Relaxed structures: Pnna SnWO4(010) on P21 HfZrO4(102) [ferroelectric hafnia (210)]

2 cells of SnWO4(010) on 1 of HfZrO4(102), with [001] along [010]; the film is strained by +2.1% and +1.6% in the plane and −1.0% along its normal. The learned potential PET-MAD placed the film on the substrate, for up to three pairs of terminations. DFT then relaxed up to 6 Å on each side of the interface, with the rest of the substrate held and the rest of the film rigid, and the same atoms of each slab alone.

The interface (16 Hf, 128 O, 16 Sn, 16 W and 16 Zr atoms), relaxed in r2SCAN+rVV10:
192
Lattice="5.0603 0 0 0 11.3636 0 0 0 56" pbc="T T F"
O 4.167 6.34 7.331
O 3.863 0.816 7.355
Hf 4.895 10.657 8.022
Zr 2.976 5.015 8.146
O 3.683 9.043 8.122
O 4.101 3.392 8.321
O 1.099 8.945 8.296
O 1.585 3.357 8.405
O 1.571 0.053 8.72
Hf 2.758 1.746 8.755
Zr 4.928 7.431 8.852
O 1.618 6.195 9.058
Zr 2.411 9.535 9.737
O 4.12 10.899 9.824
O 4.08 5.517 9.869
Hf 0.184 3.65 10.014
O 3.896 2.052 10.436
O 1.351 1.99 10.65
O 3.73 8.04 10.566
O 1.188 7.996 10.764
O 1.826 4.446 11.061
Hf 2.453 6.366 11.087
Zr 0.037 0.485 11.409
O 1.762 10.671 11.377
O 4.407 3.862 12.079
Zr 2.586 2.762 12.166
Hf 5.035 8.244 12.432
O 4.311 10.126 12.443
O 3.782 6.528 12.738
O 3.784 1.19 12.943
O 1.254 6.458 12.893
O 1.252 1.119 13.097
O 1.805 8.882 13.37
Hf 2.516 10.784 13.394
O 1.832 3.837 13.709
Zr 5.04 4.938 13.684
Zr 2.51 7.18 14.478
O 4.362 8.28 14.453
Hf 5.046 1.334 14.768
O 4.335 3.236 14.792
O 3.782 10.998 15.065
O 1.254 10.928 15.219
O 3.784 5.66 15.269
O 1.252 5.589 15.424
O 1.805 1.988 15.697
Hf 2.516 3.89 15.721
O 1.832 8.307 16.035
Zr 5.04 9.408 16.01
Zr 2.51 0.286 16.805
O 4.362 1.387 16.78
Hf 5.046 5.804 17.095
O 4.335 7.706 17.118
O 3.782 4.105 17.391
O 1.254 4.034 17.546
O 3.784 10.13 17.596
O 1.252 10.059 17.751
O 1.805 6.458 18.024
Hf 2.516 8.36 18.047
Zr 5.04 2.514 18.337
O 1.832 1.414 18.362
Zr 2.51 4.756 19.132
O 4.362 5.857 19.107
O 4.335 0.813 19.445
Hf 5.046 10.274 19.422
O 3.782 8.575 19.718
O 3.784 3.236 19.923
O 1.254 8.504 19.873
O 1.24 3.159 20.091
Hf 2.522 1.459 20.378
O 1.798 10.927 20.361
Zr 0.009 6.955 20.648
O 1.843 5.843 20.709
O 4.315 10.359 21.442
Zr 2.541 9.217 21.452
Hf 5.044 3.391 21.747
O 4.333 5.26 21.798
O 3.755 1.794 22.05
O 1.222 1.585 22.191
O 3.829 7.686 22.194
O 1.313 7.559 22.413
O 1.739 4.027 22.718
Hf 2.572 5.887 22.793
Zr 0.006 0.073 23.043
O 1.717 10.167 23.032
Zr 2.448 2.298 23.764
O 4.169 3.569 23.948
Hf 0.089 7.826 23.983
O 4.223 9.613 24.142
O 3.703 0.733 24.347
O 3.832 6.319 24.437
O 1.261 6.052 24.58
O 1.259 0.67 24.696
Hf 2.59 10.437 24.993
O 1.521 8.671 25.222
O 1.505 3.385 25.419
Zr 4.955 4.654 25.424
Sn 2.332 7.076 26.332
Sn 2.122 1.781 26.704
O 3.259 10.165 26.956
O 0.186 6.815 27.052
O 3.811 4.303 27.168
O 0.091 1.624 27.293
O 1.721 8.477 28.317
O 1.702 5.567 28.475
O 1.462 11.258 28.527
O 1.903 2.807 28.552
W 2.685 9.973 28.733
W 2.909 4.337 28.874
W 0.255 7.165 28.89
W 0.152 1.476 29.095
O 4.252 8.613 29.112
O 3.986 0.186 29.361
O 4.176 5.824 29.385
O 4.39 3.02 29.539
O 1.177 7.057 30.527
O 2.267 9.778 30.59
O 1.183 1.29 30.666
O 2.355 4.205 30.689
Sn 2.836 2.147 31.783
Sn 0.659 4.99 31.782
Sn 2.836 7.828 31.783
Sn 0.659 10.672 31.782
O 2.273 0.143 32.987
O 1.227 2.99 32.987
O 2.273 5.825 32.987
O 1.227 8.672 32.987
O 4.263 1.468 34.129
O 4.292 4.305 34.133
O 4.263 7.15 34.129
O 4.292 9.986 34.133
W 0.485 2.58 34.674
W 3.013 5.421 34.673
W 0.485 8.262 34.674
W 3.013 11.102 34.673
O 1.773 1.474 35.219
O 1.726 4.316 35.224
O 1.773 7.156 35.219
O 1.726 9.998 35.224
O 3.759 0.149 36.363
O 4.801 2.982 36.365
O 3.759 5.831 36.363
O 4.801 8.664 36.365
Sn 3.189 2.126 37.559
Sn 0.304 4.969 37.56
Sn 3.189 7.807 37.559
Sn 0.304 10.651 37.56
O 4.796 1.289 38.766
O 3.761 4.122 38.765
O 4.796 6.971 38.766
O 3.761 9.804 38.765
O 1.765 2.804 39.903
O 1.738 5.648 39.899
O 1.765 8.486 39.903
O 1.738 11.33 39.899
W 3.014 4.533 40.45
W 3.014 10.215 40.45
W 0.483 1.693 40.451
W 0.483 7.375 40.451
O 4.262 2.801 41.005
O 4.298 5.641 41.001
O 4.262 8.483 41.005
O 4.298 11.323 41.001
O 1.233 1.28 42.139
O 2.264 4.131 42.139
O 1.233 6.962 42.139
O 2.264 9.812 42.139
Sn 2.836 2.147 43.338
Sn 0.659 4.99 43.338
Sn 2.836 7.828 43.338
Sn 0.659 10.672 43.338
O 2.275 0.171 44.486
O 2.275 5.853 44.486
O 1.235 3.012 44.562
O 1.235 8.694 44.562
O 4.397 1.208 45.647
O 4.022 4.02 45.604
O 4.397 6.89 45.647
O 4.022 9.701 45.604
W 0.5 2.463 46.211
W 3.022 5.369 46.171
W 0.5 8.145 46.211
W 3.022 11.051 46.171
O 1.846 1.45 46.746
O 1.846 7.131 46.746
O 1.532 4.454 46.784
O 1.532 10.135 46.784
O 3.82 5.579 47.813
O 3.82 11.261 47.813
O 4.902 2.909 47.861
O 4.902 8.591 47.861
Sn 0.449 4.737 48.69
Sn 0.449 10.419 48.69

The strained slab of Pnna SnWO4(010) alone (64 O, 16 Sn and 16 W atoms), relaxed in r2SCAN+rVV10:
96
Lattice="5.0603 0 0 0 11.3636 0 0 0 35.84" pbc="T T F"
Sn 3.047 2.365 6.819
Sn 3.047 8.047 6.819
O 3.671 4.187 7.617
O 3.671 9.869 7.617
O 4.755 1.534 7.661
O 4.755 7.216 7.661
O 1.682 0.002 8.704
O 1.973 2.674 8.706
O 1.682 5.684 8.704
O 1.973 8.356 8.706
W 0.477 1.744 9.312
W 3.008 4.65 9.262
W 0.476 7.426 9.312
W 3.008 10.332 9.262
O 4.179 0.225 9.828
O 4.179 5.907 9.828
O 4.544 3.099 9.873
O 4.544 8.781 9.873
O 2.263 4.11 10.903
O 2.263 9.792 10.902
O 1.239 1.259 10.988
O 1.239 6.941 10.988
Sn 2.847 2.138 12.142
Sn 0.67 4.981 12.142
Sn 2.847 7.82 12.142
Sn 0.67 10.663 12.142
O 2.284 0.135 13.346
O 1.238 2.981 13.347
O 2.284 5.816 13.346
O 1.238 8.663 13.347
O 4.275 1.459 14.489
O 4.303 4.296 14.492
O 4.275 7.141 14.489
O 4.303 9.978 14.492
W 0.496 2.572 15.034
W 3.024 5.412 15.033
W 0.496 8.254 15.034
W 3.024 11.094 15.033
O 1.784 1.465 15.578
O 1.737 4.307 15.584
O 1.784 7.147 15.578
O 1.737 9.989 15.584
O 3.771 0.141 16.722
O 4.812 2.973 16.724
O 3.771 5.822 16.722
O 4.812 8.655 16.724
Sn 3.2 2.117 17.918
Sn 0.316 4.96 17.919
Sn 3.2 7.799 17.918
Sn 0.316 10.642 17.919
O 4.808 1.28 19.125
O 3.772 4.114 19.125
O 4.808 6.962 19.125
O 3.772 9.795 19.125
O 1.776 2.796 20.263
O 1.75 5.639 20.258
O 1.776 8.477 20.263
O 1.75 11.321 20.258
W 0.494 1.684 20.811
W 3.025 4.524 20.809
W 0.494 7.366 20.811
W 3.025 10.206 20.809
O 4.273 2.792 21.364
O 4.31 5.632 21.361
O 4.273 8.474 21.364
O 4.31 11.314 21.361
O 1.244 1.271 22.499
O 2.275 4.122 22.498
O 1.244 6.953 22.499
O 2.275 9.804 22.498
Sn 2.847 2.138 23.698
Sn 0.67 4.981 23.697
Sn 2.847 7.82 23.698
Sn 0.67 10.663 23.697
O 2.287 0.163 24.846
O 2.287 5.844 24.846
O 1.246 3.003 24.921
O 1.246 8.685 24.921
O 4.409 1.2 26.006
O 4.034 4.011 25.964
O 4.409 6.881 26.006
O 4.034 9.693 25.964
W 3.033 5.36 26.53
W 3.033 11.042 26.53
W 0.511 2.455 26.57
W 0.511 8.137 26.57
O 1.858 1.441 27.105
O 1.544 4.445 27.143
O 1.858 7.122 27.105
O 1.544 10.127 27.143
O 4.914 2.9 28.22
O 3.831 5.571 28.172
O 4.914 8.582 28.22
O 3.831 11.252 28.172
Sn 0.461 4.729 29.049
Sn 0.461 10.41 29.049
